Relaxed structures from a DFT study of these cases:
- tetrakis(dimethylamido)hafnium adsorbed on a full inhibitor layer of 1,2,4-triazole (bound by triazole + OH* → C2H2N3* + H2O; 3.4 per nm²) on amorphous SiO2 with 4.1 OH per nm²
- the reaction [C2H2N3]* + Hf(NMe2)4 → NMe2* + [C2H2N3]Hf(NMe2)3 (Hf(NMe2)4 = tetrakis(dimethylamido)hafnium) at a full inhibitor layer of 1,2,4-triazole (bound by triazole + OH* → C2H2N3* + H2O; 3.4 per nm²) on amorphous SiO2 with 4.1 OH per nm²
- the reaction O-H* + Hf(NMe2)4 → O-Hf(NMe2)3* + HNMe2 (Hf(NMe2)4 = tetrakis(dimethylamido)hafnium) at a full inhibitor layer of 1,2,4-triazole (bound by triazole + OH* → C2H2N3* + H2O; 3.4 per nm²) on amorphous SiO2 with 4.1 OH per nm²
- tetrakis(dimethylamido)hafnium adsorbed on a full inhibitor layer of 1,2,4-triazole (bound by triazole + OH* → C2H2N3* + H2O; 3.4 per nm²), less one molecule per cell, on amorphous SiO2 with 4.1 OH per nm²
- the reaction O-H* + Hf(NMe2)4 → O-Hf(NMe2)3* + HNMe2 (Hf(NMe2)4 = tetrakis(dimethylamido)hafnium) at a full inhibitor layer of 1,2,4-triazole (bound by triazole + OH* → C2H2N3* + H2O; 3.4 per nm²), less one molecule per cell, on amorphous SiO2 with 4.1 OH per nm²
- the reaction [C2H2N3]* + Hf(NMe2)4 → NMe2* + [C2H2N3]Hf(NMe2)3 (Hf(NMe2)4 = tetrakis(dimethylamido)hafnium) at a full inhibitor layer of 1,2,4-triazole (bound by triazole + OH* → C2H2N3* + H2O; 3.4 per nm²), less one molecule per cell, on amorphous SiO2 with 4.1 OH per nm²

They can include metastable forms and reference structures, such as a clean host or a free molecule. Learned potentials proposed many of the starting structures, and made any amorphous part.

A slab (C10H17N15O55Si29), relaxed in r2SCAN+rVV10 with the first 34 atoms held:
126
Lattice="12.0481 0 0 -0.1842 12.0409 0 0 0 27.5" pbc="T T F"
H 6.495 8.504 6
H 1.397 2.37 6.221
H 5.891 4.253 6.189
H 11.44 11.547 6.235
O 0.269 11.591 6.618
O 0.771 2.226 6.933
O 8.161 3.645 7.092
H 10.633 4.226 7.212
Si 6.606 3.958 7.436
Si 6.571 8.685 7.449
Si 0.771 0.764 7.654
O 7.192 10.182 7.743
H 2.94 4.14 7.884
Si 9.444 3.98 8.027
O 5.941 2.668 8.148
O 7.549 7.546 8.092
O 5.076 8.57 8.086
O 2.237 0.405 8.21
O 6.488 5.182 8.481
O 9.145 0.083 8.704
O 11.695 0.874 8.784
O 9.067 5.368 8.81
O 3.884 10.753 8.875
O 9.703 2.679 8.951
Si 7.654 6.183 8.968
Si 7.948 10.878 9
Si 3.326 0.06 9.347
Si 10.2 1.178 9.301
Si 4.285 9.267 9.312
O 8.806 9.659 9.647
O 2.968 8.441 9.835
O 6.863 11.426 10.101
O 5.329 9.28 10.562
O 2.308 11.819 10.685
Si 3.026 4.287 9.323
O 3.054 5.885 9.434
O 4.481 1.157 9.662
Si 5.373 2.509 9.676
O 4.39 3.738 9.997
O 1.805 3.58 10.121
O 7.33 6.407 10.54
Si 2.861 7.008 10.543
O 6.522 2.615 10.846
O 10.305 1.087 10.906
O 1.407 6.766 11.209
Si 9.185 9.444 11.211
O 10.675 9.971 11.434
O 11.73 3.252 11.52
Si 1.301 3.3 11.639
O 4.129 7.025 11.568
O 9.002 7.937 11.735
Si 7.101 11.461 11.715
O 9.035 3.154 11.817
Si 10.459 2.349 11.922
Si 4.956 8.392 11.906
Si 7.665 7.043 11.988
Si 1.964 0.29 12.115
O 7.899 0.844 12.127
Si 7.597 2.43 12.054
O 8.164 10.33 12.1
O 1.959 1.918 12.2
O 0.27 11.831 12.236
O 6.406 7.983 12.469
O 1.715 4.564 12.587
Si 1.175 6.099 12.671
Si 11.415 10.603 12.72
O 5.858 11.241 12.751
O 3.993 9.23 12.905
O 7.89 6.006 13.184
O 11.691 6.072 13.203
O 2.669 11.566 13.228
H 5.458 4.95 13.3
O 0.25 9.374 13.276
O 10.759 1.821 13.412
O 7.139 2.796 13.584
O 1.892 7.175 13.659
O 10.331 11.245 13.746
Si 3.258 10.245 13.945
C 5.225 5.362 14.269
Si 1.08 8.44 14.306
Si 10.302 0.659 14.435
Si 5.805 11.309 14.383
Si 11.187 6.434 14.717
Si 7.98 6.27 14.843
O 9.651 6.698 14.777
O 6.272 0.725 14.912
O 8.831 1.099 14.914
Si 7.42 1.864 14.902
N 4.054 5.256 14.883
H 5.64 8.389 14.902
O 2.222 9.427 14.882
O 4.409 10.781 14.939
N 6.116 6.057 15.003
C 6.617 8.802 15.06
N 6.9 10.102 15.089
H 1.662 4.593 15.275
O -0.026 7.747 15.269
N 7.725 8.101 15.271
N 8.233 10.273 15.377
C 8.692 9.062 15.481
N 0.552 0.217 15.702
N 11.661 5.087 15.742
H 9.716 8.83 15.711
N 11.296 0.629 15.853
C 0.799 4.447 15.915
O 8.181 5.11 15.945
C 4.278 5.93 16.041
N 5.497 6.422 16.166
H 9.084 4.964 16.307
N 7.191 2.638 16.429
H 5.177 3.371 16.397
N 10.816 4.687 16.748
H 3.536 6.05 16.816
C 0.974 0.147 16.949
C 6.091 3.232 16.957
N 0.758 3.652 16.963
C 11.032 0.75 17.178
H 1.803 11.903 17.187
N 8.174 2.616 17.389
C 11.548 3.835 17.437
H 10.064 1.071 17.536
N 0.046 0.457 17.893
N 6.3 3.593 18.199
H 11.162 3.327 18.306
C 7.583 3.201 18.411
H 8.094 3.343 19.35

A slab (C10H17N15O55Si29), relaxed in r2SCAN+rVV10 with the first 34 atoms held:
126
Lattice="12.0481 0 0 -0.1842 12.0409 0 0 0 27.5" pbc="T T F"
H 6.495 8.504 6
H 1.397 2.37 6.221
H 5.891 4.253 6.189
H 11.44 11.547 6.235
O 0.269 11.591 6.618
O 0.771 2.226 6.933
O 8.161 3.645 7.092
H 10.633 4.226 7.212
Si 6.606 3.958 7.436
Si 6.571 8.685 7.449
Si 0.771 0.764 7.654
O 7.192 10.182 7.743
H 2.94 4.14 7.884
Si 9.444 3.98 8.027
O 5.941 2.668 8.148
O 7.549 7.546 8.092
O 5.076 8.57 8.086
O 2.237 0.405 8.21
O 6.488 5.182 8.481
O 9.145 0.083 8.704
O 11.695 0.874 8.784
O 9.067 5.368 8.81
O 3.884 10.753 8.875
O 9.703 2.679 8.951
Si 7.654 6.183 8.968
Si 7.948 10.878 9
Si 3.326 0.06 9.347
Si 10.2 1.178 9.301
Si 4.285 9.267 9.312
O 8.806 9.659 9.647
O 2.968 8.441 9.835
O 6.863 11.426 10.101
O 5.329 9.28 10.562
O 2.308 11.819 10.685
Si 3.007 4.301 9.328
O 3.006 5.894 9.473
O 4.472 1.163 9.661
Si 5.354 2.519 9.657
O 4.373 3.746 9.986
O 1.794 3.596 10.143
O 7.302 6.466 10.512
Si 2.855 7.027 10.583
O 6.54 2.645 10.762
O 10.327 1.1 10.907
Si 9.225 9.469 11.201
O 1.409 6.805 11.292
O 10.716 9.982 11.454
O 11.732 3.282 11.55
O 4.138 7.039 11.586
Si 1.303 3.317 11.662
O 9.011 7.966 11.742
Si 7.122 11.476 11.715
O 9.038 3.176 11.769
Si 10.454 2.372 11.918
Si 4.98 8.4 11.93
Si 7.587 2.472 11.978
Si 7.672 7.069 11.953
Si 2 0.292 12.135
O 7.881 0.884 12.084
O 8.227 10.38 12.079
O 1.964 1.929 12.212
O 0.311 11.825 12.323
O 6.427 7.964 12.521
O 1.71 4.583 12.632
Si 1.181 6.129 12.752
Si 11.413 10.616 12.773
O 5.942 11.184 12.797
O 3.998 9.251 12.891
O 8.021 5.895 12.992
O 2.748 11.607 13.243
O 0.221 9.374 13.35
O 10.741 1.843 13.41
O 11.72 6.086 13.37
O 7.042 2.872 13.453
O 1.916 7.196 13.743
O 10.285 11.277 13.752
Si 3.34 10.276 13.965
H 8.232 9.103 14.198
Si 10.216 0.702 14.413
Si 1.117 8.495 14.374
Si 5.88 11.375 14.424
Si 8.501 5.716 14.52
O 9.069 4.228 14.75
O 6.09 0.895 14.78
O 8.705 1.13 14.805
Si 7.309 1.95 14.768
H 1.153 4.041 14.943
Si 11.26 6.518 14.888
O 9.678 6.782 14.889
O 2.264 9.496 14.894
O 4.511 10.752 14.959
C 8.119 9.638 15.125
N 5.876 5.844 15.198
N 7.189 10.608 15.295
O 0.047 7.82 15.392
N 7.168 6.164 15.554
H 9.067 3.95 15.71
C 0.55 4.193 15.825
N 0.321 0.136 15.87
N 11.102 0.673 15.901
N 11.673 5.179 15.932
H 4.097 6.293 16.207
C 5.174 6.368 16.182
N 8.839 9.475 16.211
N 7.11 2.759 16.308
N 7.307 11.091 16.584
C 7.131 6.849 16.729
H 5.054 2.453 16.806
N 0.592 3.464 16.917
N 8.164 3.312 16.992
C 0.641 0.085 17.146
C 6.015 2.841 17.103
N 5.896 6.999 17.148
C 8.3 10.379 17.071
C 10.76 0.885 17.197
N 11.081 5.083 17.167
H 8.025 7.22 17.205
H 9.806 1.304 17.478
H 1.415 11.753 17.473
C 11.696 4.047 17.703
N 11.73 0.527 18.004
C 7.619 3.699 18.13
H 8.652 10.517 18.082
N 6.298 3.427 18.245
H 11.458 3.69 18.693
H 8.199 4.196 18.892

A slab (C18H41HfN19O55Si29), relaxed in r2SCAN+rVV10 with the first 34 atoms held:
163
Lattice="12.0481 0 0 -0.1842 12.0409 0 0 0 30" pbc="T T F"
H 6.495 8.504 6
H 1.397 2.37 6.221
H 5.891 4.253 6.189
H 11.44 11.547 6.236
O 0.269 11.591 6.618
O 0.771 2.226 6.933
O 8.161 3.645 7.092
H 10.633 4.226 7.212
Si 6.606 3.958 7.436
Si 6.571 8.685 7.449
Si 0.771 0.764 7.654
O 7.192 10.182 7.744
H 2.94 4.14 7.884
Si 9.444 3.98 8.027
O 5.941 2.668 8.148
O 7.549 7.546 8.092
O 5.076 8.57 8.086
O 2.237 0.405 8.21
O 6.488 5.182 8.481
O 9.145 0.083 8.704
O 11.695 0.874 8.784
O 9.067 5.368 8.81
O 3.884 10.753 8.875
O 9.703 2.679 8.951
Si 7.654 6.183 8.968
Si 7.948 10.878 9.001
Si 3.326 0.06 9.346
Si 10.2 1.178 9.301
Si 4.285 9.267 9.312
O 8.806 9.659 9.647
O 2.968 8.441 9.835
O 6.863 11.426 10.101
O 5.329 9.28 10.562
O 2.308 11.819 10.685
Si 3.003 4.304 9.332
O 3.003 5.897 9.483
O 4.476 1.162 9.663
Si 5.356 2.521 9.662
O 4.372 3.747 9.986
O 1.789 3.603 10.148
O 7.296 6.474 10.508
Si 2.857 7.03 10.596
O 6.538 2.649 10.783
O 10.327 1.099 10.908
Si 9.241 9.463 11.192
O 1.428 6.804 11.333
O 10.743 9.964 11.405
O 11.743 3.277 11.585
O 4.152 7.041 11.589
Si 1.319 3.32 11.677
O 9.02 7.962 11.732
Si 7.13 11.461 11.714
O 9.047 3.162 11.797
Si 10.468 2.36 11.931
Si 7.663 7.091 11.941
Si 4.979 8.409 11.931
Si 7.59 2.464 11.996
Si 2.009 0.301 12.133
O 7.87 0.874 12.099
O 8.255 10.384 12.073
O 1.976 1.927 12.199
O 0.313 11.841 12.312
O 6.44 8.011 12.505
O 1.745 4.575 12.644
Si 11.454 10.588 12.719
Si 1.203 6.111 12.792
O 5.961 11.143 12.802
O 3.986 9.253 12.886
O 7.962 5.915 12.994
O 0.309 9.364 13.249
O 2.744 11.608 13.247
O 10.752 1.798 13.419
O 11.744 6.051 13.399
O 7.075 2.852 13.494
O 10.295 11.211 13.696
O 1.933 7.18 13.79
Si 3.331 10.277 13.961
H 8.332 9.108 14.257
Si 10.237 0.619 14.379
Si 1.119 8.499 14.356
Si 5.89 11.329 14.425
Si 8.496 5.817 14.507
O 6.133 0.843 14.789
O 8.744 1.064 14.812
Si 7.347 1.893 14.777
H 0.265 3.802 14.81
O 8.998 4.322 14.805
H 4.278 4.623 14.838
O 9.687 6.874 14.791
Si 11.273 6.516 14.912
O 2.26 9.502 14.901
O 4.508 10.737 14.962
N 5.889 6.436 15.145
N 3.425 2.69 15.23
C 8.148 9.619 15.186
O -0.01 7.907 15.344
N 7.173 10.547 15.329
C 3.827 3.931 15.535
N 7.195 6.351 15.565
H 8.959 4.028 15.758
C 11.949 3.952 15.826
N 0.053 11.759 15.838
N 11.135 0.473 15.873
H 11.075 3.305 15.97
N 11.629 5.344 16.066
C 5.278 6.95 16.192
H 4.215 7.141 16.185
N 8.82 9.461 16.306
C 2.956 2.232 16.401
N 7.194 2.611 16.38
H 2.529 1.249 16.539
H 0.678 3.622 16.523
N 7.212 11.014 16.629
N 3.63 4.236 16.821
C 7.259 6.825 16.834
N 8.221 3.263 17.017
H 1.712 6.624 17.017
H 5.386 1.724 17.091
C 0.321 11.577 17.114
C 10.803 0.675 17.172
H 2.594 8.155 17.186
C 8.206 10.329 17.152
C 6.279 2.28 17.326
N 6.077 7.208 17.264
N 3.055 3.119 17.387
C 11.173 5.601 17.426
H 8.188 6.897 17.379
H 1.18 11.004 17.433
H 9.927 1.235 17.463
H 10.244 5.053 17.647
H 10.988 6.667 17.576
C 2.035 7.383 17.738
N 11.671 0.108 17.979
H 11.933 5.282 18.147
H 1.126 7.87 18.126
H 8.502 10.461 18.182
C 7.832 3.301 18.276
N 6.641 2.706 18.516
N 2.832 6.803 18.797
H 1.196 2.249 18.907
Hf 3.081 4.794 18.911
H 8.436 3.769 19.039
H 11.687 3.029 19.211
H 4.015 8.513 19.17
H 5.729 5.862 19.399
C 0.663 2.897 19.599
C 3.336 7.825 19.692
N 1.336 4.169 19.759
H 2.512 8.422 20.112
C 5.66 5.275 20.322
N 4.401 4.56 20.402
H 6.508 4.58 20.352
H 11.633 5.177 20.404
H 3.882 7.377 20.523
H 0.572 2.365 20.556
C 0.629 5.004 20.713
H 1.113 5.977 20.816
H 5.772 5.975 21.164
H 5.105 2.973 21.594
H 3.35 3.241 21.644
C 4.319 3.74 21.592
H 0.594 4.53 21.705
H 4.443 4.345 22.501

A slab (C10H21N13O55Si29), relaxed in r2SCAN+rVV10 with the first 34 atoms held:
128
Lattice="12.0481 0 0 -0.1842 12.0409 0 0 0 30" pbc="T T F"
H 6.495 8.504 6
H 1.397 2.37 6.221
H 5.891 4.253 6.189
H 11.44 11.547 6.235
O 0.269 11.591 6.618
O 0.771 2.226 6.933
O 8.161 3.645 7.092
H 10.633 4.226 7.212
Si 6.606 3.958 7.436
Si 6.571 8.685 7.449
Si 0.771 0.764 7.654
O 7.192 10.182 7.744
H 2.94 4.14 7.884
Si 9.444 3.98 8.027
O 5.941 2.668 8.148
O 7.549 7.546 8.092
O 5.076 8.57 8.086
O 2.237 0.405 8.21
O 6.488 5.182 8.481
O 9.145 0.083 8.704
O 11.695 0.874 8.784
O 9.067 5.368 8.81
O 3.884 10.753 8.875
O 9.703 2.679 8.951
Si 7.654 6.183 8.968
Si 7.948 10.878 9.001
Si 3.326 0.06 9.346
Si 10.2 1.178 9.301
Si 4.285 9.267 9.312
O 8.806 9.659 9.647
O 2.968 8.441 9.835
O 6.863 11.426 10.101
O 5.329 9.28 10.562
O 2.308 11.819 10.685
Si 3.004 4.307 9.331
O 3.003 5.9 9.482
O 4.473 1.163 9.662
Si 5.352 2.521 9.656
O 4.372 3.749 9.984
O 1.794 3.605 10.152
O 7.306 6.47 10.511
Si 2.849 7.031 10.596
O 6.537 2.646 10.766
O 10.328 1.097 10.905
Si 9.23 9.474 11.198
O 1.413 6.803 11.318
O 10.722 9.994 11.431
O 11.742 3.276 11.566
O 4.139 7.045 11.593
Si 1.314 3.327 11.677
O 9.021 7.973 11.736
Si 7.128 11.479 11.714
O 9.046 3.18 11.751
Si 10.457 2.371 11.91
Si 7.685 7.073 11.95
Si 4.986 8.402 11.933
Si 7.598 2.475 11.97
Si 2.002 0.304 12.13
O 7.893 0.887 12.079
O 8.233 10.385 12.081
O 1.983 1.938 12.213
O 0.303 11.859 12.304
O 6.436 7.963 12.521
O 1.714 4.585 12.649
Si 11.438 10.619 12.741
Si 1.171 6.126 12.784
O 5.953 11.202 12.807
O 4.018 9.261 12.901
O 8.054 5.899 12.98
O 2.743 11.611 13.238
O 0.289 9.398 13.283
O 10.72 1.823 13.4
O 11.707 6.094 13.384
O 7.078 2.87 13.457
O 1.911 7.2 13.769
O 10.31 11.246 13.751
Si 3.34 10.285 13.963
H 8.28 9.144 14.242
Si 10.223 0.669 14.397
Si 1.115 8.514 14.363
Si 5.878 11.393 14.431
Si 8.555 5.726 14.501
H 11.907 3.741 14.651
O 9.128 4.231 14.706
O 6.105 0.913 14.796
O 8.719 1.088 14.821
Si 7.343 1.945 14.766
Si 11.315 6.507 14.943
O 9.705 6.792 14.903
O 2.268 9.509 14.897
O 4.501 10.784 14.961
N 5.914 5.765 15.136
C 8.125 9.667 15.17
N 7.169 10.614 15.324
O -0.002 7.919 15.365
N 7.186 6.121 15.523
C 0.023 3.935 15.708
H 9.162 3.943 15.652
N 0.414 0.273 15.767
N 11.149 0.667 15.87
H 1.045 3.63 15.967
N 11.864 5.335 16.018
H 4.089 6.233 16.048
C 5.165 6.321 16.066
N 7.188 2.782 16.301
H 11.382 3.301 16.278
N 8.815 9.507 16.278
N 7.238 11.087 16.619
C 7.092 6.861 16.66
H 5.114 2.594 16.766
C 0.824 0.31 17.02
N 8.262 3.282 16.997
N 5.84 7.008 17.028
C 6.09 2.93 17.079
H 7.959 7.281 17.144
C 8.231 10.391 17.129
C 10.872 0.899 17.176
H 1.835 0.046 17.291
C -0.039 5.633 17.435
H 9.899 1.228 17.509
H 11.873 6.698 17.622
H 0.958 5.35 17.789
N 11.93 0.688 17.926
H 11.275 5.077 18.033
C 7.72 3.701 18.126
N 6.385 3.504 18.224
H 8.546 10.523 18.153
H 8.315 4.159 18.901

A molecule (C8H20HfN6), relaxed in r2SCAN+rVV10:
35
C8H20HfN6
C 1.069 0.878 -3.487
N 0.821 -0.12 -4.346
C 0.309 -1.069 -3.553
N 0.239 -0.703 -2.277
N 0.741 0.583 -2.233
H 1.492 1.83 -3.767
H -0.018 -2.038 -3.896
Hf 0.072 0.021 -0.173
C -0.815 2.66 1.387
N -1.006 1.618 0.407
C -2.216 1.793 -0.372
H -1.642 2.687 2.111
H 0.11 2.492 1.941
H -0.761 3.653 0.92
H -3.116 1.773 0.26
H -2.327 0.983 -1.107
H -2.217 2.739 -0.931
C -2.141 -1.503 1.424
N -1.006 -1.553 0.525
C -0.748 -2.91 0.086
H -2.333 -0.478 1.743
H -1.966 -2.111 2.323
H -3.054 -1.892 0.947
H 0.105 -2.946 -0.597
H -0.518 -3.568 0.937
H -1.615 -3.343 -0.435
C 2.213 -0.957 1.936
N 1.749 -0.02 0.937
C 2.696 1.058 0.713
H 1.476 -1.747 2.082
H 3.166 -1.42 1.643
H 2.378 -0.46 2.903
H 2.321 1.757 -0.043
H 2.875 1.633 1.632
H 3.667 0.682 0.361

A slab (C16H40HfN16O56Si29), relaxed in r2SCAN+rVV10 with the first 34 atoms held:
158
Lattice="12.0481 0 0 -0.1842 12.0409 0 0 0 30" pbc="T T F"
H 6.495 8.504 6
H 1.397 2.37 6.221
H 5.891 4.253 6.189
H 11.44 11.547 6.236
O 0.269 11.591 6.618
O 0.771 2.226 6.933
O 8.161 3.645 7.092
H 10.633 4.226 7.212
Si 6.606 3.958 7.436
Si 6.571 8.685 7.449
Si 0.771 0.764 7.654
O 7.192 10.182 7.744
H 2.94 4.14 7.884
Si 9.444 3.98 8.027
O 5.941 2.668 8.148
O 7.549 7.546 8.092
O 5.076 8.57 8.086
O 2.237 0.405 8.21
O 6.488 5.182 8.481
O 9.145 0.083 8.704
O 11.695 0.874 8.784
O 9.067 5.368 8.81
O 3.884 10.753 8.875
O 9.703 2.679 8.951
Si 7.654 6.183 8.968
Si 7.948 10.878 9.001
Si 3.326 0.06 9.346
Si 10.2 1.178 9.301
Si 4.285 9.267 9.312
O 8.806 9.659 9.647
O 2.968 8.441 9.835
O 6.863 11.426 10.101
O 5.329 9.28 10.562
O 2.308 11.819 10.685
Si 3.011 4.301 9.331
O 3.05 5.897 9.459
O 4.475 1.156 9.659
Si 5.356 2.511 9.655
O 4.369 3.73 9.996
O 1.785 3.638 10.161
O 7.316 6.456 10.523
Si 2.868 7.023 10.57
O 6.547 2.619 10.756
O 10.325 1.091 10.905
Si 9.204 9.458 11.208
O 1.418 6.789 11.259
O 10.697 9.987 11.418
O 11.725 3.267 11.576
O 4.131 7.043 11.597
Si 1.292 3.333 11.679
O 9.014 7.954 11.748
Si 7.116 11.469 11.713
O 9.04 3.149 11.785
Si 10.456 2.342 11.944
Si 4.984 8.401 11.928
Si 7.588 2.45 11.978
Si 7.682 7.049 11.98
Si 1.983 0.316 12.115
O 7.896 0.866 12.107
O 8.193 10.353 12.091
O 1.976 1.948 12.207
O 0.29 11.863 12.277
O 6.417 7.941 12.529
O 1.687 4.594 12.658
Si 1.167 6.14 12.723
Si 11.411 10.635 12.714
O 5.897 11.223 12.762
O 4.007 9.261 12.897
O 8.018 5.894 13.039
O 2.71 11.626 13.233
O 11.682 6.162 13.28
O 0.27 9.41 13.259
O 10.752 1.783 13.423
O 6.994 2.86 13.436
O 1.893 7.209 13.723
O 10.287 11.253 13.711
Si 3.318 10.304 13.939
Si 1.117 8.535 14.315
Si 10.192 0.644 14.428
Si 5.874 11.343 14.397
O 9.144 4.11 14.603
Si 8.528 5.607 14.561
O 6.257 0.805 14.839
Si 7.348 1.998 14.776
Si 11.299 6.559 14.821
O 8.757 1.235 14.869
O 9.724 6.673 14.941
O 2.26 9.512 14.878
O 4.468 10.809 14.938
H 9.993 3.925 15.067
N 6.964 10.248 15.228
O 0.008 7.906 15.331
H 5.28 4.091 15.488
N 8.28 10.469 15.541
O 7.35 5.855 15.619
H 5.619 8.623 15.621
C 6.609 9.038 15.719
N 11.719 3.987 15.752
N 11.048 0.519 15.936
N -0.05 5.332 15.871
H 3.802 5.614 15.94
N -0.008 11.846 15.965
H 3.318 2.328 16.119
H 7.438 6.719 16.094
N 6.934 2.931 16.177
H 3.535 7.334 16.217
C 8.626 9.378 16.186
C 5.807 3.66 16.323
N 7.625 8.462 16.321
C 0.661 3.414 16.411
H 0.755 2.346 16.529
C 1.082 5.467 16.589
C 4.024 6.431 16.636
H 5.112 6.609 16.586
H 9.624 9.234 16.571
H 2.865 0.725 16.705
H 4.534 1.265 16.847
C 3.485 1.608 16.928
N 1.557 4.29 16.938
H 1.531 6.406 16.869
C 10.66 0.761 17.216
C 0.223 11.728 17.259
N 7.352 2.517 17.422
H 9.748 1.292 17.458
N 5.484 3.771 17.592
H 1.094 11.211 17.632
N 3.569 6.138 17.964
N 11.524 0.257 18.069
N 3.189 2.183 18.21
C 6.462 3.054 18.224
H 2.953 8.119 18.419
Hf 3.289 4.207 18.79
C 3.636 7.327 18.782
H 4.647 7.771 18.796
H 2.736 0.332 19.143
H 0.708 2.53 19.141
H 4.428 0.831 19.298
C 3.391 1.211 19.263
H 6.488 2.936 19.295
H 11.623 3.874 19.4
H 5.896 5.689 19.45
C 0.464 3.358 19.807
H 3.365 7.11 19.817
N 1.593 4.25 19.957
H 3.163 1.645 20.24
N 4.534 4.418 20.429
C 5.702 5.274 20.441
H 0.502 5.923 20.683
H 0.159 2.928 20.773
H 6.61 4.736 20.766
C 1.324 5.246 20.969
H 5.58 6.117 21.141
H 2.21 5.855 21.159
C 4.307 3.871 21.749
H 3.37 3.314 21.78
H 1.032 4.781 21.924
H 5.119 3.194 22.063
H 4.248 4.665 22.511

A slab (C16H40HfN16O56Si29), relaxed in r2SCAN+rVV10 with the first 34 atoms held:
158
Lattice="12.0481 0 0 -0.1842 12.0409 0 0 0 30" pbc="T T F"
H 6.495 8.504 6
H 1.397 2.37 6.221
H 5.891 4.253 6.189
H 11.44 11.547 6.236
O 0.269 11.591 6.618
O 0.771 2.226 6.933
O 8.161 3.645 7.092
H 10.633 4.226 7.212
Si 6.606 3.958 7.436
Si 6.571 8.685 7.449
Si 0.771 0.764 7.654
O 7.192 10.182 7.744
H 2.94 4.14 7.884
Si 9.444 3.98 8.027
O 5.941 2.668 8.148
O 7.549 7.546 8.092
O 5.076 8.57 8.086
O 2.237 0.405 8.21
O 6.488 5.182 8.481
O 9.145 0.083 8.704
O 11.695 0.874 8.784
O 9.067 5.368 8.81
O 3.884 10.753 8.875
O 9.703 2.679 8.951
Si 7.654 6.183 8.968
Si 7.948 10.878 9.001
Si 3.326 0.06 9.346
Si 10.2 1.178 9.301
Si 4.285 9.267 9.312
O 8.806 9.659 9.647
O 2.968 8.441 9.835
O 6.863 11.426 10.101
O 5.329 9.28 10.562
O 2.308 11.819 10.685
Si 3.015 4.299 9.332
O 3.063 5.896 9.456
O 4.476 1.154 9.658
Si 5.358 2.507 9.653
O 4.372 3.726 9.997
O 1.788 3.637 10.163
O 7.329 6.446 10.528
Si 2.871 7.021 10.566
O 6.558 2.607 10.74
O 10.333 1.092 10.905
O 1.414 6.784 11.239
Si 9.2 9.462 11.208
O 10.692 9.997 11.422
O 11.728 3.263 11.582
O 4.131 7.046 11.598
Si 1.295 3.333 11.681
O 9.026 7.956 11.742
Si 7.115 11.48 11.714
O 9.044 3.157 11.775
Si 10.455 2.342 11.944
Si 4.997 8.395 11.93
Si 7.596 2.45 11.963
Si 7.704 7.04 11.983
Si 1.979 0.311 12.115
O 7.925 0.868 12.097
O 8.169 10.34 12.09
O 1.975 1.944 12.21
O 0.287 11.86 12.295
O 6.429 7.924 12.524
O 1.684 4.6 12.654
Si 1.16 6.147 12.706
Si 11.393 10.639 12.727
O 5.891 11.285 12.769
O 4.043 9.263 12.915
O 8.081 5.9 13.043
O 2.708 11.612 13.226
O 11.675 6.177 13.263
O 0.23 9.411 13.299
O 10.727 1.787 13.431
O 6.979 2.864 13.406
O 1.892 7.223 13.696
O 10.246 11.266 13.69
Si 3.327 10.301 13.942
Si 1.107 8.529 14.324
Si 10.155 0.645 14.427
Si 5.858 11.413 14.403
O 9.055 4.034 14.628
Si 8.518 5.569 14.58
Si 7.341 2.058 14.778
Si 11.351 6.491 14.841
O 6.221 0.878 14.859
O 8.73 1.258 14.884
O 2.265 9.501 14.872
O 4.461 10.848 14.941
O 9.777 6.528 15.035
H 9.912 3.862 15.079
N 6.965 10.31 15.213
O 0.034 7.855 15.352
H 5.639 8.652 15.524
N 8.277 10.527 15.534
O 7.292 5.855 15.57
C 6.624 9.074 15.644
N 11.771 3.92 15.661
H 4.783 3.197 15.835
N 0.109 5.236 15.773
N 11.016 0.477 15.929
H 7.385 6.717 16.044
N -0.114 11.692 15.963
C 0.759 3.262 16.148
C 8.636 9.411 16.127
H 0.784 2.186 16.208
N 6.893 2.992 16.183
N 7.644 8.482 16.221
C 1.352 5.264 16.312
H 4.557 6.028 16.368
C 5.635 3.384 16.472
H 1.891 6.172 16.532
H 9.636 9.262 16.506
N 1.788 4.048 16.565
H 3.592 7.501 16.632
C 4.263 6.763 17.12
C 10.672 0.783 17.207
N 7.715 3.338 17.223
H 2.848 0.968 17.257
C 0.118 11.577 17.255
H 9.83 1.419 17.445
H 5.171 7.326 17.401
N 5.597 3.979 17.643
H 0.94 10.986 17.629
H 5.325 0.999 17.908
N 11.49 0.214 18.063
C 6.894 3.926 18.063
C 2.671 1.304 18.301
H 1.727 1.849 18.328
N 3.652 6.142 18.261
N 3.744 2.112 18.816
H 0.873 5.851 18.83
H 2.384 7.78 18.762
H 2.534 0.388 18.901
C 4.951 1.326 18.9
H 11.799 4.474 18.904
H 7.215 4.313 19.017
Hf 3.589 4.195 19.068
C 3.189 7.155 19.191
H 5.752 1.882 19.392
H 4.786 0.405 19.481
C 0.547 5.014 19.451
H 3.997 7.843 19.488
N 1.651 4.149 19.787
H 5.664 6.192 20.143
H 2.793 6.7 20.105
H 0.376 2.525 20.276
H 0.072 5.441 20.35
C 1.205 3.114 20.702
N 4.825 4.344 20.687
H 2.016 2.419 20.925
C 5.633 5.505 20.992
H 6.669 5.219 21.236
H 4.281 2.499 21.522
H 0.846 3.538 21.652
C 4.835 3.4 21.786
H 5.252 6.063 21.862
H 5.863 3.1 22.043
H 4.386 3.823 22.697
